Relaxed structures: I41md TaP(001) on Fddd TiSi2(111)

8 cells of TaP(001) on 4 of TiSi2(111), with [1-10] along [1-10]; the film is strained by +1.4% and +0.8% in the plane and −0.8% along its normal. The learned potential PET-MAD placed the film on the substrate, for up to three pairs of terminations. DFT then relaxed up to 6 Å on each side of the interface, with the rest of the substrate held and the rest of the film rigid, and the same atoms of each slab alone.

The interface (40 P, 64 Si, 40 Ta and 32 Ti atoms), relaxed in r2SCAN+rVV10:
176
Lattice="4.7565 0 0 0.0416 18.9162 0 0 0 40.96" pbc="T T F"
Si 3.594 3.969 6.67
Si 0.037 8.698 6.67
Si 1.237 13.427 6.67
Si 2.436 18.156 6.67
Si 0.135 2.034 7.248
Si 1.334 6.763 7.248
Si 2.534 11.492 7.248
Si 3.733 16.221 7.248
Ti 1.262 4.309 7.593
Ti 2.461 9.039 7.593
Ti 3.661 13.768 7.593
Ti 0.104 18.497 7.593
Ti 2.436 1.538 8.393
Ti 3.636 6.267 8.393
Ti 0.079 10.996 8.393
Ti 1.278 15.725 8.393
Si 3.681 3.755 9.004
Si 0.124 8.484 9.004
Si 1.324 13.213 9.004
Si 2.523 17.942 9.004
Si 0.089 0.939 9.735
Si 1.288 5.668 9.735
Si 2.488 10.397 9.735
Si 3.687 15.126 9.735
Si 1.218 3.168 10.007
Si 2.418 7.897 10.007
Si 3.617 12.626 10.007
Si 0.06 17.355 10.007
Si 2.374 0.414 10.981
Si 3.574 5.144 10.981
Si 4.773 9.873 10.981
Si 1.216 14.602 10.981
Ti 3.631 2.582 11.291
Ti 0.074 7.311 11.291
Ti 1.274 12.04 11.291
Ti 2.473 16.77 11.291
Ti 1.241 4.511 12.197
Ti 2.441 9.24 12.197
Ti 3.64 13.969 12.197
Ti 0.083 18.698 12.197
Si 1.262 1.989 12.521
Si 2.461 6.718 12.521
Si 3.661 11.447 12.521
Si 0.104 16.176 12.521
Si 3.64 3.903 13.451
Si 0.083 8.632 13.451
Si 1.283 13.361 13.451
Si 2.482 18.09 13.451
Si 3.578 1.402 13.731
Si 0.021 6.131 13.731
Si 1.22 10.86 13.731
Si 2.42 15.589 13.731
Si 1.2 3.315 14.661
Si 2.399 8.044 14.661
Si 3.599 12.773 14.661
Si 0.042 17.502 14.661
Ti 1.22 0.793 14.985
Ti 2.42 5.522 14.985
Ti 3.619 10.251 14.985
Ti 0.062 14.98 14.985
Ti 3.568 2.698 15.925
Ti 0.017 7.466 15.903
Ti 1.226 12.164 15.902
Ti 2.415 16.907 15.907
Si 0.049 4.884 16.121
Si 3.62 0.163 16.203
Si 1.253 9.662 16.246
Si 2.479 14.34 16.17
Si 2.426 6.889 17.127
Si 1.224 2.145 17.187
Si 3.639 11.599 17.188
Si 0.069 16.326 17.175
Si 2.361 4.345 17.424
Si 3.525 9.114 17.472
Si 0.059 13.78 17.462
Si 1.172 18.552 17.489
Si 4.691 6.173 18.072
Si 2.385 15.667 18.135
Si 3.534 1.49 18.28
Si 1.22 10.991 18.434
Ti 1.102 8.393 18.674
Ti 3.522 17.88 18.796
Ti 4.726 3.733 18.858
Ti 2.481 13.206 18.867
Ti 2.391 5.763 19.472
Ti 1.271 1.004 19.617
Ti 0.186 15.151 19.554
Ti 3.635 10.466 19.672
Si 0.138 12.687 20.041
Si 2.215 3.437 20.064
Si 0.942 17.531 20.141
Si 3.181 8.004 20.163
Si 0.037 6.008 20.351
Si 2.669 15.623 20.391
Si 3.839 1.899 20.685
Si 1.37 9.601 20.793
Ta 3.651 4.478 22.114
Ta 1.361 2.209 22.243
Ta 1.525 7.032 22.172
Ta 1.363 11.697 22.208
Ta 3.798 14.045 22.164
Ta 3.891 18.703 22.157
Ta 3.844 9.29 22.32
Ta 1.375 16.379 22.392
P 1.337 4.6 23.055
P 3.846 6.888 23.102
P 3.773 11.686 23.108
P 1.39 14.019 23.119
P 1.473 18.773 23.13
P 3.759 2.161 23.188
P 1.445 9.328 23.235
P 3.773 16.39 23.154
Ta 2.578 1.01 25.031
Ta 0.2 3.39 24.999
Ta 2.583 5.743 24.976
Ta 0.217 8.096 25.019
Ta 2.616 10.501 25.037
Ta 0.226 12.841 25.011
Ta 2.593 15.204 25.025
Ta 0.242 17.577 25.026
P 0.201 1.027 25.95
P 2.576 3.386 25.932
P 0.206 5.741 25.942
P 2.6 8.108 25.943
P 0.221 15.204 25.946
P 0.229 10.477 25.954
P 2.607 12.851 25.951
P 2.615 17.567 25.955
Ta 3.769 2.201 27.828
Ta 1.396 4.566 27.828
Ta 3.78 6.93 27.828
Ta 1.406 9.295 27.828
Ta 3.79 11.659 27.828
Ta 1.417 14.024 27.828
Ta 3.8 16.389 27.828
Ta 1.427 18.753 27.828
P 1.392 2.2 28.754
P 3.776 4.565 28.754
P 1.403 6.929 28.754
P 3.786 9.294 28.754
P 1.413 11.658 28.754
P 3.797 14.023 28.754
P 1.423 16.387 28.754
P 3.807 18.752 28.754
Ta 0.205 1.015 30.622
Ta 2.588 3.38 30.622
Ta 0.215 5.744 30.622
Ta 2.598 8.109 30.622
Ta 0.225 10.473 30.622
Ta 2.609 12.838 30.622
Ta 0.236 15.202 30.622
Ta 2.619 17.567 30.622
P 2.583 1.016 31.572
P 0.21 3.381 31.572
P 2.594 5.745 31.572
P 0.221 8.11 31.572
P 2.604 10.474 31.572
P 0.231 12.839 31.572
P 2.615 15.203 31.572
P 0.242 17.568 31.572
Ta 1.396 2.196 33.511
Ta 3.78 4.56 33.511
Ta 1.407 6.925 33.511
Ta 3.79 9.289 33.511
Ta 1.417 11.654 33.511
Ta 3.8 14.018 33.511
Ta 1.427 16.383 33.511
Ta 3.811 18.747 33.511
P 3.772 2.195 34.397
P 1.399 4.56 34.397
P 3.783 6.924 34.397
P 1.41 9.289 34.397
P 3.793 11.653 34.397
P 1.42 14.018 34.397
P 3.804 16.383 34.397
P 1.431 18.747 34.397

The strained slab of I41md TaP(001) alone (40 P and 40 Ta atoms), relaxed in r2SCAN+rVV10:
80
Lattice="4.7565 0 0 0.0416 18.9162 0 0 0 25.6" pbc="T T F"
Ta 1.376 2.167 6.696
Ta 3.76 4.532 6.696
Ta 1.387 6.896 6.696
Ta 3.771 9.261 6.696
Ta 1.397 11.625 6.696
Ta 3.781 13.99 6.696
Ta 1.408 16.354 6.696
Ta 3.792 18.719 6.696
P 3.755 2.167 7.474
P 1.382 4.531 7.474
P 3.765 6.896 7.474
P 1.392 9.26 7.474
P 3.775 11.625 7.474
P 1.403 13.989 7.474
P 3.786 16.354 7.474
P 1.413 18.718 7.474
Ta 2.563 0.985 9.377
Ta 0.19 3.349 9.377
Ta 2.574 5.714 9.377
Ta 0.2 8.078 9.377
Ta 2.584 10.443 9.377
Ta 0.211 12.807 9.377
Ta 2.594 15.172 9.377
Ta 0.221 17.536 9.377
P 0.185 0.985 10.314
P 2.568 3.349 10.314
P 0.195 5.714 10.314
P 2.579 8.078 10.314
P 0.206 10.443 10.314
P 2.589 12.807 10.315
P 0.216 15.172 10.314
P 2.599 17.536 10.314
Ta 3.755 2.167 12.195
Ta 1.382 4.532 12.195
Ta 3.765 6.896 12.195
Ta 1.392 9.261 12.195
Ta 3.776 11.625 12.195
Ta 1.403 13.99 12.195
Ta 3.786 16.354 12.195
Ta 1.413 18.719 12.195
P 1.378 2.166 13.121
P 3.761 4.53 13.121
P 1.388 6.895 13.121
P 3.772 9.259 13.121
P 1.399 11.624 13.121
P 3.782 13.989 13.121
P 1.409 16.353 13.121
P 3.793 18.718 13.121
Ta 0.19 0.981 14.989
Ta 2.574 3.345 14.989
Ta 0.201 5.71 14.989
Ta 2.584 8.074 14.989
Ta 0.211 10.439 14.989
Ta 2.594 12.803 14.989
Ta 0.221 15.168 14.989
Ta 2.605 17.532 14.989
P 2.569 0.982 15.939
P 0.196 3.346 15.939
P 2.579 5.711 15.939
P 0.206 8.075 15.939
P 2.59 10.44 15.939
P 0.217 12.804 15.939
P 2.6 15.169 15.939
P 0.227 17.533 15.939
Ta 1.382 2.161 17.877
Ta 3.765 4.526 17.877
Ta 1.392 6.89 17.877
Ta 3.776 9.255 17.877
Ta 1.403 11.619 17.877
Ta 3.786 13.984 17.877
Ta 1.413 16.348 17.877
Ta 3.796 18.713 17.877
P 3.758 2.161 18.764
P 1.385 4.525 18.764
P 3.768 6.89 18.764
P 1.395 9.255 18.764
P 3.779 11.619 18.764
P 1.406 13.983 18.764
P 3.789 16.348 18.764
P 1.416 18.713 18.764
